Relaxed structures from a DFT study of interstitial H at the coincidence interface of Al-terminated θ-CuAl2(001) with O-terminated α-quartz SiO2(0001)

They can include metastable forms and reference structures, such as a clean host or a free molecule. Learned potentials proposed many of the starting structures, and made any amorphous part.

A periodic cell (Al64Cu32H), relaxed in r2SCAN:
97
Lattice="12.0028 0 0 0 12.0028 0 0 0 9.5995" pbc="T T T"
Al 5.069 2.058 0.049
Al 11.061 2.059 0.001
Al 0.973 3.97 0.001
Al 6.976 3.966 0.008
Al 3.975 5.059 -0.001
Al 5.066 8.053 0.001
Al 11.065 8.055 0.006
Al 0.971 9.964 0.044
Al 2.057 0.973 0.058
Al 3.982 11.051 0.056
Cu 0.002 0.012 1.205
Cu 6.039 0.007 1.206
Cu 3.017 3.029 1.206
Cu 9.022 3.014 1.201
Cu 0.017 6.009 1.199
Cu 6.023 6.015 1.201
Cu 3.019 8.996 1.204
Cu 9.018 9.01 1.2
Al 3.978 0.968 2.4
Al 9.967 0.969 2.398
Al 0.969 2.062 2.399
Al 6.983 2.058 2.398
Al 5.067 3.974 2.4
Al 11.065 3.965 2.4
Al 2.062 5.065 2.4
Al 8.067 5.059 2.401
Al 3.977 6.958 2.399
Al 9.974 6.964 2.398
Al 0.972 8.05 2.399
Al 6.976 8.058 2.399
Al 5.069 9.961 2.401
Al 11.058 9.965 2.401
Al 2.06 11.055 2.398
Al 8.075 11.054 2.401
Cu 0 0.014 3.593
Cu 6.037 0.009 3.594
Cu 3.019 3.027 3.595
Cu 9.023 3.013 3.6
Cu 0.015 6.009 3.599
Cu 6.021 6.015 3.6
Cu 3.021 8.995 3.593
Cu 9.019 9.009 3.599
Al 2.057 0.971 4.743
Al 0.969 9.964 4.749
Al 3.981 11.051 4.742
Al 8.068 0.966 4.801
Al 5.068 2.06 4.753
Al 11.061 2.059 4.801
Al 0.972 3.97 4.798
Al 6.976 3.968 4.793
Al 3.975 5.059 4.802
Al 9.975 5.057 4.801
Al 2.063 6.964 4.8
Al 8.066 6.966 4.802
Al 5.066 8.053 4.799
Al 11.065 8.057 4.791
Al 6.981 9.965 4.798
Al 9.973 11.057 4.801
Cu 0.023 0.022 5.992
Cu 3.007 3.007 5.994
Cu 9.016 3.014 5.999
Cu 0.017 6.014 5.998
Cu 6.023 6.009 5.999
Cu 3.03 9.016 5.992
Cu 9.024 9.011 5.999
Cu 6.017 12.001 5.993
H 3.024 0.007 7.207
Al 9.974 0.967 7.199
Al 4.176 1.167 7.199
Al 0.961 2.069 7.199
Al 6.987 2.058 7.199
Al 5.067 3.979 7.199
Al 11.062 3.968 7.199
Al 2.063 5.058 7.2
Al 8.067 5.058 7.2
Al 3.975 6.965 7.199
Al 9.974 6.965 7.199
Al 0.972 8.045 7.199
Al 6.979 8.057 7.2
Al 5.077 9.955 7.198
Al 11.054 9.966 7.2
Al 1.862 10.858 7.197
Al 8.068 11.056 7.2
Cu 0.022 0.023 8.405
Cu 6.016 -0.001 8.406
Cu 3.009 3.006 8.407
Cu 9.018 3.013 8.4
Cu 0.016 6.014 8.4
Cu 6.022 6.009 8.401
Cu 3.031 9.016 8.404
Cu 9.025 9.009 8.4
Al 8.068 0.966 9.597
Al 9.975 5.057 9.597
Al 2.064 6.964 9.596
Al 8.066 6.967 9.598
Al 6.98 9.964 9.597
Al 9.974 11.057 9.597

A periodic cell (Al64Cu32H), relaxed in r2SCAN:
97
Lattice="12.0028 0 0 0 12.0028 0 0 0 9.5995" pbc="T T T"
Al 4.002 11.003 0.009
Cu 11.992 0.011 1.185
H 1.776 1.857 1.163
Cu 2.975 2.993 1.187
Cu 8.967 3.015 1.182
Cu 5.971 5.994 1.184
Cu 11.976 6.037 1.173
Cu 2.992 8.991 1.187
Cu 8.987 9.008 1.185
Cu 6.017 11.997 1.197
Al 3.997 0.943 2.428
Al 9.95 0.972 2.386
Al 6.939 2.05 2.39
Al 5.021 3.951 2.393
Al 10.986 4.018 2.357
Al 2.006 5.045 2.382
Al 8.021 5.057 2.38
Al 3.928 6.941 2.384
Al 9.933 6.968 2.38
Al 6.943 8.045 2.384
Al 0.941 8.063 2.382
Al 5.043 9.955 2.4
Al 11.031 9.968 2.385
Al 2.053 11.052 2.382
Al 8.052 11.054 2.396
Al 0.799 2.124 2.582
Cu 11.998 0.002 3.586
Cu 2.983 3 3.595
Cu 8.982 3.012 3.582
Cu 5.983 6.005 3.585
Cu 11.979 6.02 3.578
Cu 2.991 9.005 3.583
Cu 8.989 9.007 3.586
Cu 6.009 12 3.601
Al 2.053 0.947 4.793
Al 8.042 0.964 4.791
Al 5.042 2.053 4.801
Al 11.01 2.055 4.819
Al 0.93 3.973 4.798
Al 6.939 3.965 4.785
Al 3.939 5.049 4.785
Al 9.935 5.063 4.784
Al 2.028 6.963 4.778
Al 8.025 6.968 4.787
Al 5.033 8.048 4.781
Al 11.034 8.065 4.777
Al 0.945 9.963 4.775
Al 6.946 9.955 4.793
Al 3.956 11.044 4.794
Al 9.95 11.053 4.783
Cu 6.001 0 5.997
Cu 11.992 0.011 5.986
Cu 2.986 3.007 5.986
Cu 8.977 3.016 5.984
Cu 5.983 6.004 5.983
Cu 11.984 6.021 5.973
Cu 2.992 9 5.983
Cu 8.991 9.012 5.985
Al 3.951 0.949 7.173
Al 9.941 0.965 7.191
Al 6.942 2.05 7.19
Al 0.928 2.074 7.185
Al 5.029 3.96 7.186
Al 11.024 3.978 7.175
Al 2.033 5.064 7.172
Al 8.026 5.056 7.187
Al 3.943 6.96 7.18
Al 9.935 6.967 7.176
Al 6.947 8.046 7.181
Al 0.943 8.064 7.179
Al 5.04 9.954 7.184
Al 11.031 9.972 7.188
Al 2.033 11.03 7.153
Al 8.044 11.054 7.192
Cu 5.999 -0.001 8.393
Cu 11.983 0.019 8.386
Cu 2.983 3.003 8.377
Cu 8.984 3.011 8.385
Cu 5.982 6.006 8.383
Cu 11.977 6.034 8.368
Cu 2.991 9.001 8.385
Cu 8.986 9.008 8.384
Al 2.107 0.814 9.4
Al 0.921 4.019 9.541
Al 8.041 0.962 9.588
Al 5.025 2.028 9.59
Al 11.029 2.077 9.586
Al 6.921 3.953 9.581
Al 3.928 5.044 9.578
Al 9.932 5.066 9.568
Al 2.027 6.961 9.578
Al 8.021 6.963 9.584
Al 5.035 8.044 9.586
Al 11.033 8.075 9.576
Al 0.951 9.97 9.583
Al 6.948 9.954 9.591
Al 9.947 11.052 9.584

A periodic cell (Al64Cu32H), relaxed in r2SCAN:
97
Lattice="12.0028 0 0 0 12.0028 0 0 0 9.5995" pbc="T T T"
Al 5.053 2.037 0.002
Al 0.938 3.957 0.032
Al 8.056 6.943 0
Al 2.045 6.961 0.013
Al 5.06 8.044 0.013
Al 0.96 9.932 0.004
Al 9.943 11.027 0.003
Cu 2.992 2.998 1.191
Cu 9.007 2.987 1.197
Cu 6.008 5.988 1.196
Cu 11.998 6.002 1.198
Cu 3.007 8.998 1.197
Cu 9.002 8.989 1.196
Cu 6.005 11.993 1.197
Cu 12.001 11.985 1.199
Al 9.955 0.937 2.396
Al 3.954 0.952 2.395
Al 0.953 2.03 2.395
Al 6.957 2.039 2.396
Al 5.042 3.943 2.394
Al 11.052 3.949 2.396
Al 2.048 5.049 2.395
Al 8.05 5.031 2.395
Al 3.958 6.946 2.394
Al 9.953 6.944 2.394
Al 0.956 8.045 2.395
Al 6.961 8.036 2.394
Al 11.043 9.943 2.395
Al 5.05 9.951 2.395
Al 2.052 11.042 2.396
Al 8.048 11.035 2.396
Cu 2.993 2.997 3.598
Cu 9.01 2.987 3.594
Cu 6.007 5.989 3.592
Cu 11.997 6.004 3.593
Cu 3.009 8.996 3.593
Cu 9.003 8.987 3.594
Cu 6.004 11.993 3.593
Cu 12 11.986 3.592
Al 2.036 0.937 4.794
Al 8.046 0.945 4.793
Al 5.057 2.036 4.787
Al 11.054 2.023 4.798
Al 6.966 3.942 4.795
Al 0.941 3.959 4.757
Al 9.963 5.034 4.8
Al 3.967 5.053 4.793
Al 8.056 6.942 4.791
Al 2.044 6.96 4.778
Al 5.059 8.044 4.777
Al 11.046 8.033 4.797
Al 0.96 9.933 4.785
Al 6.96 9.949 4.791
Al 3.956 11.046 4.791
Al 9.943 11.029 4.786
Cu 3.026 2.994 5.984
Cu 9.012 2.985 5.995
Cu 0.013 5.979 5.995
Cu 6.028 5.992 5.989
Cu 3.006 9 5.992
Cu 8.998 8.983 5.993
Cu 11.982 11.94 5.984
Cu 6.002 11.994 5.994
Al 3.961 0.93 7.194
Al 9.945 0.928 7.195
Al 0.852 1.902 7.197
Al 6.969 2.029 7.195
H 1.931 3.437 7.183
Al 11.064 3.927 7.196
Al 5.086 3.952 7.195
Al 8.065 5.031 7.195
Al 2.114 5.285 7.199
Al 9.967 6.941 7.194
Al 4.062 7.026 7.193
Al 6.962 8.04 7.194
Al 0.954 8.052 7.196
Al 11.031 9.922 7.195
Al 5.05 9.953 7.194
Al 2.043 11.034 7.195
Al 8.042 11.029 7.196
Cu 3.021 2.995 8.403
Cu 9.012 2.985 8.396
Cu 0.011 5.981 8.396
Cu 6.027 5.993 8.399
Cu 3.007 8.999 8.397
Cu 8.998 8.983 8.395
Cu 11.98 11.939 8.406
Cu 6.001 11.997 8.396
Al 2.035 0.938 9.595
Al 8.047 0.945 9.597
Al 11.051 2.021 9.594
Al 6.964 3.941 9.593
Al 9.962 5.034 9.592
Al 3.967 5.051 9.596
Al 11.046 8.034 9.594
Al 6.96 9.95 9.597
Al 3.957 11.046 9.597

A periodic cell (Al60Cu30HO60Si25), relaxed in r2SCAN with the first 33 atoms held:
176
Lattice="6.0007 6.0007 0 -12.0015 6.0007 0 0.1169 0.6609 22.6178" pbc="T T T"
Al 0.619 3.66 0.053
Al -5.55 5.508 0.087
Al 3.239 3.536 0.199
Al -7.924 4.222 0.271
Cu -5.971 8.107 0.367
Cu 0.267 1.267 0.821
Al 4.254 6.035 0.824
Al -0.19 6.169 0.822
Cu -5.81 2.96 0.87
Al -7.875 6.956 1.012
Cu -3.74 4.125 1.244
Al -4.161 9.247 1.242
Si 0.973 8.276 19.82
Si -8.948 5.575 20.029
Si -3.844 6.82 20.084
Si -0.735 3.488 20.204
Si -7.188 10.127 20.227
O -0.461 8.734 20.315
O -10.153 6.341 20.795
O -2.442 6.659 20.939
O -5.091 6.608 21.023
O 2.003 7.923 21.016
O -8.457 9.69 21.11
O -2.273 10.514 21.092
O 0.512 3.317 21.195
O -2.027 3.926 21.155
Al -1.923 8.589 21.187
O -5.868 10.186 21.176
Cu -9.641 8.009 22.038
Al -5.25 11.638 22.083
Al -3.192 2.905 22.272
Al -2.028 5.475 22.258
Cu 2.129 6.307 22.436
Cu -2.004 7.808 1.082
Cu -9.868 5.679 1.405
Cu -1.141 3.591 1.753
Cu -4.193 6.745 1.759
Cu 1.941 7.035 1.805
Cu -7.152 9.686 1.96
Al -2.219 5.654 2.868
Al 0.855 4.78 2.977
Al -5.191 4.766 3.093
Al -6.126 7.679 3.113
Al -0.197 7.71 3.108
Al -0.255 1.635 3.164
Al 2.759 2.835 3.221
Al -3.187 2.835 3.266
Al 3.816 5.627 3.345
Al -8.076 5.733 3.29
Al -2.993 8.555 3.332
Al -5.032 10.499 3.392
Cu -7.081 3.717 4.226
Cu -10.179 6.693 4.171
Cu -1.097 3.728 4.257
Cu -4.132 6.67 4.347
Cu 1.84 6.727 4.276
Cu -7.13 9.658 4.433
Al -0.15 5.74 5.434
Al -2.067 1.663 5.499
Al 0.937 2.693 5.496
Al -5.047 2.777 5.463
Al -3.12 4.691 5.488
Al -6.14 5.753 5.498
Al -8.131 7.642 5.515
Al -3.189 10.604 5.509
Al 2.786 4.614 5.628
Al -2.072 7.582 5.585
Al -5.108 8.691 5.616
Al -6.2 11.745 5.562
Cu -1.109 9.684 6.577
Cu -1.073 3.7 6.653
Cu -10.135 6.647 6.686
Cu 1.908 6.715 6.719
Cu -4.128 6.688 6.811
Cu -7.181 9.673 6.876
Al -7.925 5.805 7.663
Al -0.176 7.562 7.722
Al -3.09 2.764 7.814
Al 0.927 4.69 7.834
Al -5.006 4.626 7.855
Al -2.144 5.666 7.944
Al 3.939 5.806 7.942
Al -3.13 8.694 7.936
Al -5.117 10.561 7.868
Al -0.043 1.661 8.027
Al -9.23 8.668 8.019
Al -6.058 7.75 8.09
Cu -0.993 9.577 8.871
Cu -1.085 3.698 9.052
Cu -10.042 6.374 9.087
Cu 1.953 6.845 9.211
Cu -4.08 6.741 9.421
Cu -7.231 9.733 9.419
Al -8.585 4.713 10.101
Al -7.961 7.305 10.055
Al -5.979 5.353 10.276
Al 0.513 8.475 10.314
Al 0.77 4.562 10.425
Al -2.134 7.962 10.42
Al -2.485 2.432 10.545
Al -5.583 11.082 10.583
Al 3.424 5.565 10.7
Al -1.89 5.279 10.768
Al -10.454 7.654 10.946
Al -5.588 8.142 10.879
H 0.974 3.097 11.341
O -5.395 3.938 11.545
O -2.508 9.562 11.557
O -2.827 3.945 11.722
O -4.995 9.736 11.734
O -0.376 5.122 11.834
O 4.011 7.07 11.783
O -8.854 7.666 11.763
O 2.057 5.181 11.851
O -11.496 6.491 11.884
O -6.339 7.678 12.438
Si -4.187 4.172 12.618
Si -3.672 9.578 12.693
Si -0.754 0.874 12.859
Si 0.819 5.459 12.891
Si -7.809 7.903 13.001
O -4.294 5.673 13.181
O 0.561 6.932 13.489
O -3.541 8.181 13.466
O -0.474 2.255 13.607
O -8.095 9.395 13.569
O -3.631 10.825 13.692
O -4.182 3.144 13.857
O 5.079 5.678 13.909
O 0.953 4.398 14.096
Si -3.862 6.807 14.246
O -8.12 6.895 14.219
Si 1.091 7.939 14.653
Si -7.414 10.336 14.68
Si 0.052 3.244 14.779
Si -8.822 5.609 14.859
O -2.517 6.272 14.971
O -5.016 7.108 15.327
O -1.233 3.953 15.421
O -7.71 4.602 15.426
O -6.212 9.506 15.386
O 2.151 7.097 15.516
O -0.09 8.537 15.58
O 0.918 2.418 15.841
O 3.53 4.804 15.789
O -9.866 6.077 15.993
Si -2.013 5.202 16.081
Si -5.692 8.239 16.267
Si -0.889 9.662 16.442
Si 2.693 5.961 16.539
O -3.287 4.519 16.785
Si -10.5 7.299 16.854
O -6.887 7.482 17.048
O -1.029 6.011 17.069
O 1.464 5.179 17.25
O -5.858 4.583 17.273
O -4.581 8.814 17.289
O -1.961 8.967 17.449
O 3.662 6.769 17.532
O -11.709 6.702 17.736
O -9.356 7.981 17.779
Si -4.391 4.642 17.951
Si 0.188 5.72 18.104
Si -3.359 9.234 18.225
Si -7.834 7.802 18.331
Si 4.901 6.807 18.561
O -4.057 6.052 18.683
O -3.477 10.755 18.724
O 0.74 7.042 18.802
O -4.257 3.444 18.992
O -7.147 9.115 18.958
O -0.398 4.665 19.153
O -1.136 2.187 19.369
O -7.856 6.628 19.447
O 4.703 5.617 19.606
O -3.404 8.383 19.649

A periodic cell (Al60Cu30HO60Si25), relaxed in r2SCAN with the first 33 atoms held:
176
Lattice="6.0007 6.0007 0 -12.0015 6.0007 0 0.1169 0.6609 22.6178" pbc="T T T"
Al 0.619 3.66 0.053
Al -5.55 5.508 0.087
Al 3.239 3.536 0.199
Al -7.924 4.222 0.271
Cu -5.971 8.107 0.367
Cu 0.267 1.267 0.821
Al 4.254 6.035 0.824
Al -0.19 6.169 0.822
Cu -5.81 2.96 0.87
Al -7.875 6.956 1.012
Cu -3.74 4.125 1.244
Al -4.161 9.247 1.242
Si 0.973 8.276 19.82
Si -8.948 5.575 20.029
Si -3.844 6.82 20.084
Si -0.735 3.488 20.204
Si -7.188 10.127 20.227
O -0.461 8.734 20.315
O -10.153 6.341 20.795
O -2.442 6.659 20.939
O -5.091 6.608 21.023
O 2.003 7.923 21.016
O -8.457 9.69 21.11
O -2.273 10.514 21.092
O 0.512 3.317 21.195
O -2.027 3.926 21.155
Al -1.923 8.589 21.187
O -5.868 10.186 21.176
Cu -9.641 8.009 22.038
Al -5.25 11.638 22.083
Al -3.192 2.905 22.272
Al -2.028 5.475 22.258
Cu 2.129 6.307 22.436
Cu -2.003 7.807 1.078
Cu -9.866 5.683 1.419
Cu -1.136 3.581 1.747
Cu -4.189 6.748 1.758
Cu 1.942 7.029 1.807
Cu -7.144 9.684 1.971
Al -2.219 5.646 2.861
Al 0.866 4.78 2.973
Al -5.158 4.772 3.114
Al -6.109 7.679 3.13
Al -0.193 7.703 3.11
Al -0.239 1.631 3.164
Al -9.224 8.843 3.235
Al -3.171 2.832 3.253
Al -8.055 5.731 3.287
Al -2.98 8.557 3.333
Al 3.829 5.626 3.355
Al -5.014 10.487 3.406
Cu -7.061 3.719 4.223
Cu -1.082 3.733 4.241
Cu -10.156 6.689 4.17
Cu 1.85 6.725 4.275
Cu -4.107 6.683 4.372
Cu -7.113 9.664 4.453
Al -2.052 1.664 5.484
Al 0.952 2.692 5.485
Al -5.035 2.779 5.457
Al -3.101 4.696 5.478
Al -0.125 5.732 5.453
Al -6.115 5.776 5.503
Al -8.114 7.647 5.52
Al -3.165 10.614 5.507
Al -2.027 7.587 5.587
Al -5.09 8.698 5.646
Al -6.183 11.751 5.57
Al 2.784 4.613 5.652
Cu -1.048 3.699 6.636
Cu -1.085 9.706 6.569
Cu -10.105 6.649 6.684
Cu 1.918 6.722 6.713
Cu -4.07 6.717 6.859
Cu -7.176 9.666 6.897
Al -3.115 2.807 7.735
Al -7.882 5.847 7.675
Al -5.002 4.675 7.847
Al -0.136 7.621 7.766
Al -2.074 5.677 7.923
Al -3.117 8.777 7.892
Al -5.136 10.612 7.894
Al -0.051 1.624 7.961
Al 0.87 4.786 7.962
Al 3.915 5.793 7.97
Al -9.259 8.714 8.035
Al -5.994 7.772 8.16
Cu -0.992 9.64 8.86
Cu -1.145 3.616 9.014
Cu -10.033 6.433 9.096
Cu 1.97 6.955 9.181
Cu -7.223 9.764 9.441
Cu -3.949 6.727 9.54
Al -8.577 4.789 10.106
Al -7.987 7.366 10.081
Al -5.971 5.406 10.273
Al 0.499 8.531 10.324
Al -2.149 8.1 10.404
Al -2.505 2.348 10.55
Al 0.659 4.11 10.562
Al -5.548 11.122 10.592
Al -1.995 5.127 10.686
Al 3.318 5.521 10.683
Al -5.594 8.166 10.907
Al 1.503 1.798 11.02
H -0.724 7.646 11.242
O -5.425 3.981 11.544
O -2.499 9.613 11.56
O -2.875 3.841 11.726
O -4.984 9.749 11.74
O -0.5 5.105 11.791
O 1.942 5.18 11.806
O 3.981 6.996 11.783
O -8.849 7.62 11.793
O -11.503 6.488 11.888
O -6.329 7.694 12.467
Si -4.216 4.149 12.626
Si -3.665 9.585 12.7
Si 0.708 5.461 12.837
Si -0.777 0.835 12.854
Si -7.808 7.879 13.025
O -4.258 5.655 13.181
O -3.513 8.167 13.438
O 0.475 6.915 13.491
O -0.545 2.213 13.625
O -8.133 9.361 13.599
O -3.636 10.815 13.714
O -4.252 3.122 13.861
O 5.075 5.632 13.899
O 0.868 4.384 14.032
Si -3.839 6.801 14.239
O -8.082 6.857 14.241
Si 1.044 7.902 14.654
Si -7.428 10.31 14.688
Si 0.018 3.223 14.761
Si -8.819 5.591 14.879
O -2.496 6.269 14.969
O -4.992 7.108 15.32
O -7.727 4.563 15.447
O -6.217 9.485 15.384
O -1.247 3.926 15.452
O 2.129 7.06 15.486
O -0.107 8.5 15.616
O 0.936 2.421 15.802
O 3.531 4.79 15.805
O -9.865 6.075 16.002
Si -2.014 5.194 16.086
Si -5.684 8.227 16.265
Si 2.687 5.953 16.535
Si -0.897 9.637 16.466
O -3.303 4.529 16.78
Si -10.5 7.312 16.84
O -1.033 6.005 17.076
O -6.875 7.468 17.052
O -5.867 4.574 17.282
O 1.461 5.173 17.255
O -4.58 8.811 17.288
O 3.65 6.779 17.522
O -1.961 8.949 17.482
O 0.284 0.73 17.72
O -9.351 7.989 17.765
Si -4.397 4.643 17.953
Si 0.188 5.719 18.107
Si -3.366 9.232 18.235
Si -7.832 7.8 18.326
Si 4.893 6.813 18.55
O -4.061 6.054 18.683
O -3.483 10.755 18.727
O 0.74 7.043 18.801
O -4.256 3.446 18.995
O -7.145 9.11 18.96
O -0.397 4.666 19.158
O -1.145 2.186 19.373
O -7.86 6.627 19.443
O 4.707 5.612 19.588
O -3.414 8.386 19.661

A periodic cell (Al60Cu30HO60Si25), relaxed in r2SCAN with the first 33 atoms held:
176
Lattice="6.0007 6.0007 0 -12.0015 6.0007 0 0.1169 0.6609 22.6178" pbc="T T T"
Al 0.619 3.66 0.053
Al -5.55 5.508 0.087
Al 3.239 3.536 0.199
Al -7.924 4.222 0.271
Cu -5.971 8.107 0.367
Cu 0.267 1.267 0.821
Al 4.254 6.035 0.824
Al -0.19 6.169 0.822
Cu -5.81 2.96 0.87
Al -7.875 6.956 1.012
Cu -3.74 4.125 1.244
Al -4.161 9.247 1.242
Si 0.973 8.276 19.82
Si -8.948 5.575 20.029
Si -3.844 6.82 20.084
Si -0.735 3.488 20.204
Si -7.188 10.127 20.227
O -0.461 8.734 20.315
O -10.153 6.341 20.795
O -2.442 6.659 20.939
O -5.091 6.608 21.023
O 2.003 7.923 21.016
O -8.457 9.69 21.11
O -2.273 10.514 21.092
O 0.512 3.317 21.195
O -2.027 3.926 21.155
Al -1.923 8.589 21.187
O -5.868 10.186 21.176
Cu -9.641 8.009 22.038
Al -5.25 11.638 22.083
Al -3.192 2.905 22.272
Al -2.028 5.475 22.258
Cu 2.129 6.307 22.436
Cu -2.006 7.807 1.08
Cu -9.87 5.679 1.414
Cu -1.148 3.59 1.749
Cu -4.197 6.746 1.76
Cu 1.936 7.027 1.814
Cu -7.162 9.687 1.966
Al -2.229 5.654 2.866
Al 0.846 4.777 2.987
Al -5.197 4.762 3.094
Al -6.13 7.685 3.109
Al -0.207 7.703 3.111
Al -0.27 1.637 3.163
Al 2.75 2.834 3.218
Al -3.201 2.831 3.268
Al 3.803 5.63 3.345
Al -8.079 5.733 3.289
Al -3.001 8.552 3.331
Al -5.04 10.493 3.392
Cu -7.089 3.712 4.228
Cu -10.189 6.693 4.162
Cu -1.118 3.729 4.25
Cu 1.833 6.727 4.29
Cu -4.145 6.67 4.35
Cu -7.143 9.665 4.436
Al -0.16 5.733 5.43
Al -2.086 1.672 5.514
Al 0.912 2.704 5.489
Al -5.062 2.765 5.48
Al -3.144 4.693 5.492
Al -6.165 5.757 5.487
Al -8.147 7.653 5.518
Al -3.195 10.606 5.502
Al 2.772 4.618 5.64
Al -2.063 7.564 5.579
Al -5.124 8.705 5.606
Al -6.216 11.763 5.558
Cu -1.127 3.721 6.643
Cu -1.114 9.673 6.583
Cu -10.14 6.655 6.674
Cu 1.899 6.719 6.746
Cu -4.142 6.699 6.795
Cu -7.198 9.684 6.877
Al -7.945 5.802 7.66
Al -3.125 2.766 7.847
Al -5.037 4.642 7.827
Al 0.886 4.693 7.813
Al -0.209 7.515 7.766
Al -3.18 8.76 7.851
Al -5.163 10.62 7.881
Al -0.045 1.661 7.993
Al -2.2 5.685 8.046
Al 3.951 5.801 7.979
Al -9.242 8.676 8.023
Al -6.102 7.764 8.061
Cu -1.026 9.545 8.879
Cu -1.105 3.682 9.01
Cu -10.018 6.4 9.091
Cu 1.967 6.741 9.234
Cu -4.139 6.812 9.327
Cu -7.197 9.759 9.431
Al 0.871 8.767 9.999
Al -8.544 4.757 10.132
Al -7.957 7.334 10.065
Al -5.979 5.42 10.245
Al -2.241 7.997 10.319
Al 0.838 4.108 10.373
Al -2.373 2.41 10.552
Al -5.529 11.141 10.602
Al -1.675 5.188 10.818
Al 3.375 5.51 10.818
Al -5.559 8.194 10.85
Al -10.412 7.81 11.007
O -5.251 4.013 11.42
H -1.648 6.855 11.435
O -2.478 9.515 11.54
O -0.099 5.031 11.743
O 4.16 7.106 11.713
O -4.954 9.758 11.721
O -2.696 3.979 11.787
O -8.781 7.615 11.778
O -11.388 6.51 11.902
O 2.396 5.366 12.28
O -6.268 7.668 12.408
Si -4.119 4.183 12.593
Si -3.64 9.569 12.688
Si -0.677 0.868 12.847
Si 0.954 5.45 12.937
Si -7.731 7.861 13.007
O -4.269 5.664 13.192
O 0.449 6.881 13.53
O -3.529 8.176 13.463
O -0.44 2.226 13.642
O -8.042 9.331 13.597
O -3.582 10.823 13.673
O -4.229 3.099 13.773
O 5.135 5.638 13.853
O 0.943 4.381 14.15
O -8.006 6.831 14.214
Si -3.856 6.81 14.254
Si 1.055 7.917 14.623
Si -7.389 10.335 14.664
Si 0.035 3.24 14.81
Si -8.799 5.603 14.86
O -2.517 6.291 14.994
O -5.021 7.118 15.319
O -1.281 3.936 15.407
O -6.19 9.53 15.413
O -7.749 4.568 15.482
O 2.148 7.11 15.487
O -0.078 8.55 15.589
O 3.547 4.832 15.752
O 0.868 2.44 15.917
O -9.869 6.121 15.947
Si -2.017 5.199 16.083
Si -5.683 8.246 16.273
Si 2.706 5.98 16.509
Si -0.887 9.644 16.471
O -3.3 4.528 16.787
Si -10.504 7.298 16.868
O -1.014 5.99 17.066
O -6.876 7.484 17.054
O 1.491 5.194 17.246
O -5.868 4.586 17.295
O -4.561 8.8 17.295
O 3.682 6.782 17.506
O -1.938 8.933 17.489
O -11.688 6.666 17.763
O -9.349 7.969 17.788
Si -4.395 4.645 17.957
Si 0.207 5.715 18.099
Si -3.345 9.225 18.235
Si -7.826 7.798 18.335
Si 4.905 6.802 18.556
O -4.056 6.057 18.684
O -3.462 10.753 18.719
O 0.741 7.042 18.804
O -4.255 3.449 19
O -7.14 9.111 18.963
O -0.378 4.661 19.155
O -1.13 2.183 19.369
O -7.851 6.628 19.457
O 4.684 5.615 19.605
O -3.408 8.388 19.668
